Relaxed structures from a DFT study of interstitial O near the interface of orthorhombic HfO2(100) on amorphous SiO2

They can include metastable forms and reference structures, such as a clean host or a free molecule. Learned potentials proposed many of the starting structures, and made any amorphous part.

A periodic cell (Hf50O175Si37), relaxed in r2SCAN:
262
Lattice="11.2608 0 0 0.0512 11.2991 0 0 0 25.829" pbc="T T T"
O 11.14 10.228 0.03
O 6.695 1.08 0.131
O 2.891 6.007 0.132
O 4.954 7.642 0.222
O 9.264 1.888 0.27
O 0.369 6.764 0.284
O 7.255 8.852 0.277
O 4.87 4.145 0.4
O 2.434 10.898 0.359
Hf 9.082 4.104 0.931
Hf 2.395 1.832 0.956
Hf 1.107 4.967 0.967
Hf 3.546 9.275 1.045
Hf 11.248 8.568 1.165
Hf 6.798 10.694 1.248
Hf 5.875 2.788 1.335
Hf 4.618 5.867 1.282
Hf 10.414 0.611 1.433
Hf 8.206 7.365 1.375
O 8.747 10.705 1.749
O 4.221 1.598 1.784
O 10.87 3.677 1.833
O 6.564 6.175 1.851
O 1.854 8.412 1.86
O 7.664 3.315 2.399
O 2.013 3.377 2.447
O 5.31 10.044 2.383
O 0.937 1.082 2.452
O 9.888 7.896 2.527
O 3.179 5.555 2.624
O 8.865 5.576 2.556
O 4.15 7.866 2.631
O 6.458 1.01 2.716
O 10.992 10.181 2.662
O 0.709 6.111 2.929
O 5.28 4.008 3.013
O 7.481 8.606 2.99
O 3.009 10.676 3.016
O 9.756 1.618 3.11
Hf 4.584 0.507 3.593
Hf 0.255 2.836 3.608
Hf 7.032 5.095 3.623
Hf 2.413 7.298 3.595
Hf 9.23 9.655 3.694
Hf 5.632 8.553 3.944
Hf 7.91 1.806 4.006
Hf 3.413 4.056 4.001
Hf 10.259 6.277 4.002
Hf 1.253 10.833 3.968
O 3.479 1.96 4.456
O 10.291 4.217 4.51
O 5.79 6.488 4.46
O 1.238 8.74 4.484
O 8.055 11.047 4.515
O 0.497 1.283 5.017
O 7.259 3.556 5.036
O 9.523 8.071 5.03
O 5.038 10.312 5.004
O 2.729 5.803 5.093
O 1.662 3.535 5.213
O 8.423 5.805 5.187
O 3.915 8.049 5.231
O 10.663 10.336 5.241
O 6.143 1.293 5.302
O 4.641 4.244 5.716
O 0.161 6.503 5.719
O 6.907 8.784 5.677
O 2.443 11.04 5.715
O 9.112 2.017 5.752
Hf 0.064 8.598 6.245
Hf 2.285 1.793 6.263
Hf 9.058 4.071 6.272
Hf 4.544 6.321 6.256
Hf 6.813 10.851 6.26
Hf 10.314 0.628 6.593
Hf 5.823 2.867 6.645
Hf 1.348 5.111 6.644
Hf 8.076 7.396 6.573
Hf 3.629 9.636 6.594
O 6.386 6.199 7.096
O 1.902 8.51 7.117
O 8.629 10.782 7.149
O 4.099 1.728 7.175
O 10.885 3.949 7.154
O 0.823 1.131 7.585
O 9.853 7.93 7.617
O 5.384 10.2 7.63
O 7.597 3.424 7.695
O 3.135 5.638 7.671
O 8.739 5.661 7.808
O 4.255 7.939 7.837
O 10.991 10.17 7.795
O 6.486 1.152 7.945
O 1.973 3.375 7.917
O 0.755 6.233 8.34
O 7.488 8.518 8.326
O 9.727 1.732 8.416
O 5.224 3.931 8.419
O 3.057 10.767 8.366
Hf 4.709 0.638 8.934
Hf 0.171 2.873 8.928
Hf 6.909 5.198 8.886
Hf 2.489 7.399 8.858
Hf 9.176 9.706 8.852
Hf 1.208 10.788 9.131
Hf 10.157 6.403 9.158
Hf 7.885 1.918 9.324
Hf 3.403 4.022 9.336
Hf 5.669 8.668 9.272
O 1.199 8.73 9.643
O 5.657 6.567 9.672
O 10.263 4.332 9.802
O 8.206 11.21 9.922
O 3.494 1.945 9.966
O 0.603 1.22 10.102
O 2.706 5.815 10.239
O 9.548 8.143 10.21
O 5.127 10.431 10.223
O 10.648 10.345 10.325
O 7.256 3.704 10.385
O 8.361 5.958 10.363
O 3.855 8.165 10.521
O 6.14 1.453 10.605
O 1.581 3.532 10.614
O 6.953 8.915 10.949
O 4.614 4.281 11.048
O 11.237 6.544 11.006
O 9.1 2.205 11.126
O 2.239 10.815 11.108
Hf 4.432 6.377 11.428
Hf 0.108 8.643 11.414
Hf 2.151 1.558 11.498
Hf 8.998 4.266 11.459
Hf 9.957 0.426 11.645
Hf 6.697 10.926 11.637
Hf 1.214 5.266 11.84
Hf 8.196 7.541 11.819
Hf 5.882 3.039 12.097
O 6.352 6.332 12.141
O 1.792 8.201 12.286
Hf 3.317 9.463 12.281
O 10.804 3.989 12.491
O 8.437 11.049 12.543
O 0.274 1.493 12.616
O 2.988 5.804 12.818
O 3.457 1.025 12.936
O 8.761 5.793 12.945
O 9.848 8.188 12.867
O 10.971 10.307 12.89
O 5.146 10.344 13.031
O 6.066 1.255 13.121
O 7.464 3.78 13.194
O 4.595 7.706 13.162
O 1.886 3.286 13.27
Si 0.269 2.888 13.412
O 7.266 8.244 13.531
O 4.543 3.44 13.584
Si 6.082 7.194 13.559
Si 4.76 0.49 13.75
O 0.78 5.847 13.768
Si 10.293 9.304 13.986
Si 7.818 5.128 14.111
O 2.701 9.861 14.154
Si 2.259 6.135 14.31
Si 3.165 3.524 14.378
O 6.487 5.975 14.601
O 0.293 8.754 14.82
O 10.953 2.729 14.868
O 9.162 9.706 15.078
O 2.884 4.902 15.169
O 2.509 7.452 15.189
Si 1.865 8.947 15.175
O 4.697 0.594 15.381
O 8.739 4.952 15.427
O 2.877 2.374 15.485
O 0.398 0.38 15.969
Si 11.021 1.837 16.213
O 9.46 7.427 16.255
Si 4.095 1.77 16.355
O 5.185 2.979 16.512
Si 9.416 5.854 16.606
Si 9.157 8.997 16.556
O 9.5 1.583 16.674
O 1.781 9.577 16.693
O 10.887 5.254 16.967
Si 0.539 10.522 17.132
O 0.54 2.753 17.294
O 7.751 9.138 17.401
O 10.393 9.708 17.355
O 7.581 2.983 17.563
Si 6.063 3.449 17.783
O 3.603 1.395 17.866
Si 8.657 1.894 18.001
Si 0.028 4.09 18.024
O 8.582 5.723 17.956
O 6.069 5.037 18.072
O 0.726 0.09 18.486
O 8.003 0.559 18.613
O 9.874 3.788 18.843
Si 7.291 5.762 18.882
Si 7.042 8.862 18.864
O 5.515 2.655 19.071
O 1.127 4.555 19.084
O 9.678 2.391 19.221
O 7.048 7.302 19.167
O 5.473 9.206 19.215
Si 4.159 1.829 19.35
O 1.567 7.051 19.687
O 7.904 9.661 19.983
Si 0.323 10.99 19.986
Si 8.454 11.17 20.032
O 0.639 9.428 20.057
O 4.547 0.509 20.164
O 10.026 11.174 20.245
O 7.511 5.043 20.307
Si 1.418 5.563 20.293
O 3.256 2.705 20.401
Si 1.663 8.36 20.631
O 3.163 8.956 20.588
Si 4.779 8.921 20.676
O 2.817 5.197 20.981
O 1.038 0.55 21.102
O 7.788 0.749 21.216
O 5.183 4.254 21.209
O 5.236 7.516 21.344
Si 3.647 3.914 21.45
O 0.313 5.584 21.494
Si 6.688 4.603 21.621
Si 4.676 0.246 21.763
O 5.25 10.024 21.782
O 1.09 7.996 22.109
O 7.406 3.27 22.173
Si 7.225 1.686 22.373
O 3.254 0.387 22.457
O 5.661 1.29 22.512
Si 1.689 0.699 22.558
O 6.578 5.776 22.74
Si 0.503 6.613 22.75
Si 5.527 7.011 22.856
O 3.435 3.681 23.045
O 1.426 2.178 23.161
O 4.154 6.65 23.621
O 10.397 6.688 23.609
O 1.161 10.918 23.633
O 8.057 1.372 23.735
O 6.237 8.183 23.744
O 1.665 6.181 23.776
Si 2.559 2.864 24.14
Si 2.861 6.926 24.598
O 3.342 1.739 24.974
O 2.688 8.458 25.095
Si 7.896 1.911 25.227
Si 10.172 6.408 25.212
Si 5.891 8.669 25.224
Si 1.12 11.073 25.224
O 1.903 3.576 25.504
O 10.659 4.767 25.502
O 7.418 3.415 25.583
O 5.208 10.095 25.589
O 0.582 1.241 25.762
O 8.615 5.87 25.771
O 9.659 7.955 25.793

A periodic cell (Hf50O175Si37), relaxed in r2SCAN:
262
Lattice="11.2608 0 0 0.0512 11.2991 0 0 0 25.829" pbc="T T T"
O 9.639 7.98 0.008
O 6.715 1.079 0.123
O 2.861 6.017 0.125
O 11.156 10.221 0.062
O 4.935 7.653 0.216
O 9.276 1.912 0.306
O 0.341 6.77 0.299
O 7.236 8.853 0.271
O 4.855 4.149 0.416
O 2.453 10.934 0.403
Hf 2.401 1.85 0.946
Hf 9.068 4.124 0.946
Hf 1.082 4.96 0.932
Hf 3.551 9.308 1.094
Hf 11.248 8.564 1.199
Hf 5.873 2.792 1.341
Hf 4.606 5.885 1.268
Hf 6.805 10.699 1.251
Hf 10.423 0.612 1.441
Hf 8.187 7.382 1.4
O 4.222 1.595 1.785
O 10.863 3.696 1.834
O 8.753 10.706 1.751
O 6.544 6.181 1.865
O 1.856 8.424 1.885
O 7.666 3.321 2.407
O 2.016 3.397 2.421
O 5.318 10.055 2.395
O 0.945 1.091 2.454
O 3.209 5.568 2.643
O 8.853 5.588 2.567
O 4.153 7.879 2.642
O 9.882 7.9 2.555
O 6.466 1.017 2.712
O 10.993 10.188 2.681
O 0.714 6.12 2.934
O 5.289 3.979 3.033
O 7.477 8.622 2.998
O 3.02 10.669 3.029
O 9.765 1.623 3.117
Hf 4.596 0.516 3.6
Hf 0.262 2.843 3.604
Hf 7.026 5.095 3.633
Hf 2.415 7.299 3.606
Hf 9.235 9.66 3.711
Hf 7.916 1.812 4.009
Hf 3.419 4.059 4.003
Hf 10.263 6.278 4.01
Hf 5.631 8.557 3.958
Hf 1.26 10.838 3.978
O 3.473 1.96 4.452
O 10.292 4.217 4.51
O 5.793 6.492 4.472
O 1.242 8.744 4.496
O 8.057 11.054 4.52
O 0.501 1.289 5.017
O 7.265 3.557 5.045
O 9.525 8.075 5.045
O 5.041 10.316 5.014
O 2.734 5.804 5.103
O 1.664 3.538 5.204
O 8.427 5.806 5.194
O 3.919 8.05 5.239
O 10.667 10.339 5.25
O 6.141 1.295 5.297
O 4.644 4.242 5.719
O 0.164 6.503 5.723
O 6.912 8.787 5.685
O 2.446 11.041 5.723
O 9.113 2.016 5.758
Hf 2.29 1.797 6.263
Hf 9.063 4.072 6.277
Hf 4.55 6.322 6.262
Hf 0.07 8.599 6.253
Hf 6.819 10.855 6.266
Hf 10.318 0.63 6.598
Hf 5.829 2.867 6.648
Hf 1.355 5.111 6.645
Hf 8.081 7.396 6.58
Hf 3.635 9.639 6.6
O 6.392 6.194 7.1
O 1.909 8.511 7.123
O 4.107 1.723 7.174
O 10.893 3.945 7.153
O 8.634 10.778 7.154
O 0.829 1.128 7.582
O 9.861 7.925 7.624
O 5.393 10.197 7.638
O 7.606 3.42 7.7
O 3.143 5.634 7.676
O 8.745 5.658 7.812
O 4.263 7.937 7.837
O 10.995 10.168 7.799
O 6.498 1.148 7.941
O 1.984 3.37 7.906
O 0.763 6.227 8.341
O 7.495 8.514 8.332
O 9.735 1.725 8.422
O 5.234 3.927 8.419
O 3.067 10.764 8.37
Hf 4.723 0.633 8.935
Hf 0.182 2.869 8.927
Hf 6.919 5.192 8.889
Hf 2.498 7.397 8.858
Hf 9.185 9.699 8.856
Hf 1.216 10.782 9.129
Hf 10.165 6.396 9.161
Hf 7.896 1.913 9.328
Hf 3.41 4.018 9.331
Hf 5.676 8.664 9.277
O 1.203 8.723 9.639
O 5.668 6.563 9.672
O 10.262 4.322 9.8
O 8.216 11.203 9.93
O 3.508 1.941 9.964
O 0.622 1.214 10.092
O 2.717 5.811 10.236
O 9.555 8.136 10.211
O 5.13 10.426 10.233
O 10.658 10.34 10.33
O 7.266 3.696 10.387
O 8.371 5.949 10.371
O 3.863 8.161 10.514
O 6.148 1.445 10.597
O 1.589 3.528 10.593
O 4.622 4.274 11.045
O 11.252 6.537 11
O 6.958 8.906 10.954
O 9.103 2.192 11.138
O 2.245 10.803 11.104
Hf 4.442 6.373 11.422
Hf 0.124 8.633 11.412
Hf 2.169 1.543 11.488
Hf 9.006 4.257 11.467
Hf 6.706 10.918 11.641
Hf 9.958 0.408 11.654
Hf 1.233 5.259 11.825
Hf 8.204 7.528 11.82
Hf 5.891 3.031 12.09
O 6.359 6.321 12.139
O 1.812 8.194 12.277
Hf 3.336 9.463 12.284
O 10.823 3.979 12.468
O 0.289 1.473 12.596
O 8.443 11.026 12.554
O 3.009 5.786 12.813
O 3.472 0.992 12.931
O 9.867 8.155 12.857
O 10.975 10.284 12.903
O 8.765 5.777 12.961
O 6.085 1.246 13.108
O 4.604 7.708 13.147
O 5.169 10.335 13.053
O 1.918 3.264 13.22
O 7.463 3.772 13.201
Si 0.299 2.876 13.374
O 7.277 8.228 13.532
O 4.553 3.403 13.583
Si 6.085 7.187 13.554
Si 4.784 0.491 13.756
O 0.797 5.823 13.754
Si 10.31 9.258 13.986
Si 7.808 5.121 14.122
O 2.711 9.835 14.156
Si 2.275 6.098 14.303
Si 3.168 3.484 14.365
O 6.469 5.968 14.599
O 11.038 2.729 14.843
O 0.308 8.694 14.814
O 9.168 9.608 15.08
O 2.884 4.859 15.158
O 2.539 7.413 15.177
Si 1.882 8.9 15.163
O 4.741 0.636 15.387
O 2.849 2.321 15.454
O 8.695 4.955 15.46
O 0.415 0.307 15.905
Si 11.092 1.788 16.153
Si 4.077 1.784 16.358
O 9.458 7.362 16.409
O 9.539 1.592 16.548
O 5.044 3.093 16.536
Si 9.169 8.955 16.578
Si 9.394 5.772 16.686
O 1.795 9.513 16.683
O 10.816 5.064 17.014
Si 0.564 10.479 17.101
O 0.611 2.67 17.264
O 7.48 2.98 17.336
O 10.398 9.702 17.349
O 7.739 9.161 17.378
Si 8.752 2.151 17.831
Si 6.025 3.504 17.753
O 3.649 1.356 17.876
Si 11.102 3.849 18.065
O 6.074 5.082 18.135
O 8.608 5.549 18.065
O 0.804 0.082 18.412
O 8.246 0.841 18.632
O 9.741 3.15 18.636
Si 7.01 8.877 18.823
Si 7.312 5.769 18.962
O 5.55 2.67 19.055
O 5.405 9.043 19.128
O 7.246 7.346 19.209
O 0.726 4.355 19.291
Si 4.206 1.82 19.352
O 1.312 6.932 19.642
O 0.608 9.422 19.866
O 7.717 9.885 19.887
Si 0.45 11.048 19.945
Si 8.359 0.019 19.988
O 4.625 0.525 20.197
O 10.52 1.013 20.266
Si 1.198 5.472 20.329
O 3.259 2.677 20.372
O 7.468 5.068 20.402
O 9.97 10.906 20.412
Si 1.524 8.293 20.505
O 3.084 8.748 20.469
Si 4.692 8.783 20.591
O 2.665 5.139 20.894
O 1.432 0.176 21.102
O 7.912 0.938 21.191
O 5.096 4.322 21.197
O 5.207 7.421 21.31
Si 3.565 3.922 21.406
O 0.198 5.555 21.607
Si 6.59 4.629 21.683
O 5.177 9.896 21.675
Si 4.744 0.152 21.775
O 0.94 8.027 22.006
O 7.268 3.298 22.275
Si 7.267 1.706 22.424
O 3.418 0.344 22.62
Si 1.835 0.553 22.598
O 5.792 1.092 22.566
O 6.496 5.777 22.823
Si 0.416 6.68 22.763
Si 5.466 7.03 22.865
O 3.35 3.703 23.004
O 1.465 2.049 23.11
O 4.083 6.711 23.62
O 10.325 6.766 23.641
O 6.178 8.226 23.724
O 1.238 10.826 23.68
O 8.146 1.412 23.755
O 1.601 6.305 23.78
Si 2.522 2.841 24.103
Si 2.812 6.984 24.623
O 3.357 1.786 24.978
O 2.658 8.505 25.148
Si 7.921 1.924 25.249
Si 10.133 6.437 25.233
Si 5.866 8.688 25.223
Si 1.143 11.052 25.257
O 1.839 3.577 25.442
O 10.624 4.788 25.49
O 7.416 3.422 25.597
O 5.196 10.113 25.608
O 0.587 1.23 25.753
O 8.585 5.892 25.791

A periodic cell (Hf50O175Si37), relaxed in r2SCAN:
262
Lattice="11.2608 0 0 0.0512 11.2991 0 0 0 25.829" pbc="T T T"
O 9.654 8.008 0.032
O 11.172 10.259 0.026
O 6.699 1.133 0.137
O 2.907 6.049 0.099
O 4.949 7.679 0.235
O 9.273 1.935 0.284
O 0.374 6.81 0.319
O 7.26 8.887 0.345
O 4.861 4.171 0.413
O 2.458 10.947 0.363
Hf 2.41 1.87 0.937
Hf 9.092 4.147 0.956
Hf 1.125 5.007 0.972
Hf 3.556 9.317 1.061
Hf 11.26 8.616 1.192
Hf 4.617 5.904 1.282
Hf 6.808 10.749 1.255
Hf 10.428 0.646 1.432
Hf 5.882 2.83 1.353
Hf 8.213 7.401 1.431
O 4.231 1.62 1.776
O 10.887 3.718 1.839
O 8.755 10.743 1.761
O 6.56 6.205 1.873
O 1.87 8.448 1.873
O 0.953 1.114 2.444
O 7.674 3.349 2.419
O 2.028 3.405 2.441
O 5.331 10.073 2.393
O 3.173 5.585 2.611
O 8.869 5.609 2.584
O 4.161 7.895 2.644
O 9.911 7.929 2.568
O 6.466 1.048 2.725
O 11 10.223 2.669
O 0.719 6.137 2.948
O 5.284 4.034 3.028
O 7.5 8.621 3.041
O 3.024 10.699 3.018
O 9.77 1.652 3.112
Hf 4.595 0.535 3.6
Hf 0.268 2.865 3.609
Hf 7.036 5.123 3.642
Hf 2.423 7.328 3.608
Hf 9.245 9.685 3.716
Hf 7.923 1.835 4.017
Hf 3.418 4.084 4.001
Hf 10.272 6.305 4.023
Hf 5.639 8.579 3.96
Hf 1.267 10.863 3.972
O 3.486 1.986 4.456
O 10.302 4.241 4.521
O 5.794 6.514 4.477
O 1.242 8.768 4.49
O 8.063 11.076 4.529
O 0.508 1.307 5.014
O 7.267 3.58 5.049
O 5.045 10.34 5.015
O 2.742 5.825 5.093
O 9.529 8.1 5.058
O 1.67 3.559 5.214
O 8.432 5.829 5.203
O 3.919 8.074 5.238
O 10.674 10.363 5.248
O 6.149 1.317 5.308
O 4.646 4.263 5.722
O 0.175 6.53 5.732
O 6.905 8.807 5.702
O 2.455 11.062 5.717
O 9.121 2.039 5.76
Hf 2.294 1.815 6.266
Hf 9.065 4.094 6.284
Hf 4.553 6.343 6.264
Hf 0.071 8.623 6.258
Hf 6.82 10.875 6.274
Hf 10.319 0.649 6.601
Hf 1.355 5.129 6.649
Hf 8.082 7.419 6.589
Hf 3.638 9.658 6.604
Hf 5.828 2.888 6.652
O 6.394 6.211 7.104
O 1.911 8.533 7.124
O 4.108 1.742 7.184
O 10.893 3.968 7.163
O 8.636 10.797 7.162
O 0.829 1.146 7.579
O 9.865 7.943 7.633
O 5.394 10.217 7.649
O 7.605 3.438 7.703
O 3.141 5.653 7.672
O 8.746 5.676 7.821
O 4.265 7.954 7.836
O 10.994 10.187 7.801
O 6.498 1.164 7.949
O 1.982 3.387 7.916
O 0.761 6.242 8.346
O 7.497 8.531 8.341
O 9.734 1.745 8.424
O 5.23 3.946 8.424
O 3.066 10.784 8.37
Hf 4.721 0.651 8.945
Hf 0.179 2.885 8.932
Hf 6.917 5.209 8.894
Hf 2.496 7.411 8.86
Hf 9.188 9.713 8.863
Hf 1.216 10.795 9.132
Hf 10.166 6.411 9.171
Hf 7.894 1.927 9.332
Hf 3.408 4.032 9.336
Hf 5.673 8.68 9.282
O 1.198 8.735 9.639
O 5.663 6.58 9.673
O 10.266 4.335 9.82
O 8.224 11.218 9.946
O 3.506 1.958 9.976
O 0.623 1.23 10.087
O 2.707 5.822 10.237
O 9.553 8.149 10.22
O 5.114 10.439 10.25
O 10.66 10.351 10.336
O 7.26 3.708 10.387
O 8.368 5.961 10.378
O 3.857 8.176 10.505
O 6.143 1.456 10.596
O 1.584 3.535 10.612
O 4.617 4.296 11.045
O 11.253 6.548 11.01
O 6.953 8.922 10.96
O 9.093 2.201 11.146
O 2.236 10.819 11.099
Hf 4.429 6.391 11.421
Hf 0.128 8.645 11.42
Hf 2.153 1.557 11.496
Hf 8.994 4.265 11.476
Hf 9.936 0.408 11.659
Hf 6.699 10.931 11.652
Hf 1.214 5.255 11.84
Hf 8.201 7.54 11.827
Hf 5.87 3.043 12.085
O 6.349 6.338 12.137
O 1.823 8.219 12.275
Hf 3.345 9.492 12.274
O 10.794 3.978 12.51
O 0.27 1.472 12.591
O 8.43 11.032 12.574
O 3 5.783 12.81
O 3.46 0.987 12.932
O 9.871 8.152 12.863
O 10.963 10.287 12.914
O 8.746 5.786 12.967
O 6.078 1.265 13.103
O 4.595 7.728 13.137
O 5.175 10.353 13.073
O 7.433 3.784 13.193
O 1.868 3.261 13.258
Si 0.253 2.854 13.408
O 7.271 8.239 13.538
O 4.51 3.393 13.573
Si 6.073 7.204 13.551
Si 4.78 0.515 13.763
O 0.79 5.843 13.762
Si 10.323 9.246 13.999
Si 7.778 5.127 14.118
O 2.724 9.855 14.147
Si 2.275 6.104 14.301
Si 3.135 3.483 14.376
O 6.443 5.979 14.597
O 0.336 8.682 14.802
O 10.94 2.634 14.856
Si 1.909 8.903 15.146
O 9.195 9.569 15.113
O 2.867 4.863 15.163
O 2.572 7.42 15.16
O 4.758 0.705 15.391
O 2.807 2.32 15.466
O 8.657 4.93 15.452
O 0.316 0.237 15.948
Si 10.948 1.697 16.176
Si 4.065 1.839 16.36
O 9.453 7.288 16.407
O 4.945 3.215 16.526
O 9.387 1.487 16.568
Si 9.204 8.883 16.596
Si 9.373 5.704 16.691
O 1.841 9.51 16.665
O 10.767 4.934 16.993
Si 0.576 10.409 17.121
O 7.4 3.106 17.17
O 0.474 2.542 17.31
O 7.785 9.13 17.398
O 10.473 9.545 17.369
Si 5.977 3.643 17.695
Si 8.542 2.158 17.768
O 3.691 1.389 17.88
Si 10.963 3.736 18.086
O 6.089 5.206 18.134
O 8.633 5.477 18.098
O 0.896 11.241 18.469
O 7.78 1.032 18.64
O 9.59 3.038 18.638
Si 7.066 8.837 18.845
O 5.552 2.817 19.019
Si 7.361 5.773 19.014
O 5.445 8.848 19.117
Si 4.286 1.869 19.335
O 0.521 4.262 19.345
O 7.459 7.348 19.276
O 9.819 0.001 19.592
O 1.095 6.875 19.645
Si 8.214 0.11 19.881
O 7.608 9.955 19.886
Si 0.648 10.781 19.994
O 4.803 0.566 20.124
O 1.684 9.57 20.138
Si 1.003 5.401 20.343
O 10.427 10.093 20.264
O 3.324 2.673 20.379
O 7.446 5.017 20.438
O 3.361 7.786 20.492
Si 1.775 8.039 20.567
Si 4.795 8.496 20.584
O 2.468 5.053 20.892
O 0.864 0.616 21.104
O 4.977 4.569 21.122
O 8.01 0.86 21.265
Si 3.519 3.962 21.385
O 5.688 7.425 21.399
O 4.752 9.77 21.579
Si 4.616 0.066 21.659
Si 6.489 4.579 21.669
O 0.072 5.517 21.667
O 0.988 7.952 21.991
O 6.908 3.106 22.149
O 3.208 0.5 22.259
Si 7.149 1.55 22.416
Si 1.645 0.756 22.509
O 5.77 0.729 22.584
Si 0.421 6.644 22.789
O 6.518 5.6 22.939
Si 5.632 6.965 22.947
O 3.409 3.718 22.997
O 1.395 2.227 23.135
O 4.149 6.774 23.568
O 1.22 10.961 23.623
O 10.359 6.815 23.687
O 8.064 1.458 23.752
O 1.65 6.272 23.763
O 6.337 8.145 23.826
Si 2.538 2.905 24.108
Si 2.864 6.996 24.581
O 3.325 1.773 24.929
O 2.686 8.517 25.108
Si 7.902 1.972 25.248
Si 1.15 11.109 25.216
Si 10.164 6.467 25.268
Si 5.92 8.693 25.266
O 1.903 3.62 25.484
O 10.661 4.823 25.517
O 7.424 3.472 25.614
O 5.233 10.125 25.589
O 0.593 1.274 25.752
O 8.615 5.918 25.815
